Relaxed structures: P-6m2 WC(10-10) on P-6m2 MoC(10-10)

1 cell of WC(10-10) on 1 of MoC(10-10), with [0001] along [0001]; the film is strained by +0.1% and −0.5% in the plane and +0.2% along its normal. The learned potential PET-MAD placed the film on the substrate, for up to three pairs of terminations. DFT then relaxed up to 6 Å on each side of the interface, with the rest of the substrate held and the rest of the film rigid, and the same atoms of each slab alone.

The interface (10 C, 5 Mo and 5 W atoms), relaxed in r2SCAN+rVV10:
20
Lattice="2.8197 0 0 0 2.9088 0 0 0 36" pbc="T T F"
Mo 2.819 2.904 6.552
C 1.408 1.449 7.252
Mo 2.819 1.454 8.976
C 1.405 0 9.819
Mo 0 0 11.495
C 1.41 1.454 12.335
Mo 2.816 1.46 14.008
C 1.402 2.904 14.857
Mo 2.818 2.908 16.511
C 1.409 1.465 17.332
C 1.489 1.121 18.753
W 0.079 2.584 19.57
C 1.496 2.594 21.229
W 0.084 1.132 22.079
C 1.495 1.134 23.755
W 0.086 2.589 24.595
C 1.491 2.589 26.271
W 0.084 1.135 27.128
C 1.492 1.134 28.833
W 0.083 2.588 29.562

The slab of P-6m2 MoC(10-10) alone (5 C and 5 Mo atoms), relaxed in r2SCAN+rVV10:
10
Lattice="2.8197 0 0 0 2.9088 0 0 0 24" pbc="T T F"
Mo 2.819 2.904 6.746
C 1.408 1.449 7.446
Mo 2.819 1.454 9.17
C 1.405 0 10.014
Mo 0 0 11.689
C 1.41 1.454 12.529
Mo 0 1.454 14.202
C 1.41 0 15.014
Mo 0.001 0 16.724
C 1.411 1.455 17.298

The strained slab of P-6m2 WC(10-10) alone (5 C and 5 W atoms), relaxed in r2SCAN+rVV10:
10
Lattice="2.8197 0 0 0 2.9088 0 0 0 24" pbc="T T F"
C 1.917 0.985 6.682
W 0.507 2.44 7.292
C 1.917 2.439 9.001
W 0.507 0.985 9.827
C 1.917 0.985 11.505
W 0.507 2.439 12.345
C 1.912 2.439 14.021
W 0.506 0.985 14.878
C 1.914 0.985 16.584
W 0.505 2.439 17.312
